Relaxed structures from a DFT study of vanadium (V, which isn't a vacancy) on Ti's site in Ti (P63/mmc)

They can include metastable forms and reference structures, such as a clean host or a free molecule. Learned potentials proposed many of the starting structures, and made any amorphous part.

A periodic cell (Ti95V, net moment 1.4 μB), relaxed in r2SCAN:
96
Lattice="11.7418 0 0 -5.8709 10.1687 0 0 0 13.911" pbc="T T T"
V 0 1.695 1.159
Ti 2.923 1.713 1.159
Ti 5.871 1.694 1.159
Ti 8.819 1.713 1.159
Ti -1.477 4.217 1.159
Ti 1.477 4.217 1.159
Ti 4.4 4.235 1.159
Ti 7.341 4.235 1.159
Ti -2.935 6.78 1.159
Ti 0 6.765 1.159
Ti 2.935 6.78 1.159
Ti 5.871 6.782 1.159
Ti -4.426 9.323 1.159
Ti -1.48 9.328 1.159
Ti 1.48 9.328 1.159
Ti 4.426 9.323 1.159
Ti 4.4 0.846 3.473
Ti 7.342 0.846 3.473
Ti 1.45 0.858 3.46
Ti 10.292 0.858 3.46
Ti 0 3.369 3.46
Ti 2.95 3.398 3.487
Ti 5.871 3.392 3.477
Ti 8.791 3.398 3.487
Ti -1.465 5.929 3.473
Ti 1.465 5.929 3.473
Ti 4.406 5.93 3.477
Ti 7.336 5.93 3.477
Ti -2.936 8.478 3.473
Ti 0 8.474 3.467
Ti 2.936 8.478 3.473
Ti 5.871 8.457 3.487
Ti 0 1.695 5.786
Ti 2.934 1.691 5.793
Ti 5.871 1.696 5.79
Ti 8.808 1.691 5.793
Ti -1.463 4.238 5.793
Ti 1.463 4.238 5.793
Ti 4.405 4.238 5.801
Ti 7.337 4.238 5.801
Ti -2.937 6.779 5.79
Ti 0 6.784 5.795
Ti 2.937 6.779 5.79
Ti 5.871 6.777 5.801
Ti -4.4 9.325 5.793
Ti -1.464 9.319 5.795
Ti 1.464 9.319 5.795
Ti 4.4 9.325 5.793
Ti 1.472 0.845 8.115
Ti 4.404 0.849 8.115
Ti 7.338 0.849 8.115
Ti 10.27 0.845 8.115
Ti 0 3.394 8.115
Ti 2.93 3.387 8.115
Ti 5.871 3.387 8.115
Ti 8.812 3.387 8.115
Ti -1.47 5.932 8.115
Ti 1.47 5.932 8.115
Ti 4.401 5.933 8.115
Ti 7.341 5.933 8.115
Ti -2.936 8.472 8.115
Ti 0 8.474 8.115
Ti 2.936 8.472 8.115
Ti 5.871 8.48 8.115
Ti 0 1.695 10.443
Ti 2.934 1.691 10.437
Ti 5.871 1.696 10.439
Ti 8.808 1.691 10.437
Ti -1.463 4.238 10.437
Ti 1.463 4.238 10.437
Ti 4.405 4.238 10.429
Ti 7.337 4.238 10.429
Ti -2.937 6.779 10.439
Ti 0 6.784 10.435
Ti 2.937 6.779 10.439
Ti 5.871 6.777 10.429
Ti -4.4 9.325 10.437
Ti -1.464 9.319 10.435
Ti 1.464 9.319 10.435
Ti 4.4 9.325 10.437
Ti 2.95 3.398 12.742
Ti 8.791 3.398 12.742
Ti 5.871 8.457 12.742
Ti 4.4 0.846 12.757
Ti 7.342 0.846 12.757
Ti 1.45 0.858 12.769
Ti 10.292 0.858 12.769
Ti 0 3.369 12.769
Ti 5.871 3.392 12.753
Ti -1.465 5.929 12.757
Ti 1.465 5.929 12.757
Ti 4.406 5.93 12.753
Ti 7.336 5.93 12.753
Ti -2.936 8.478 12.757
Ti 0 8.474 12.762
Ti 2.936 8.478 12.757
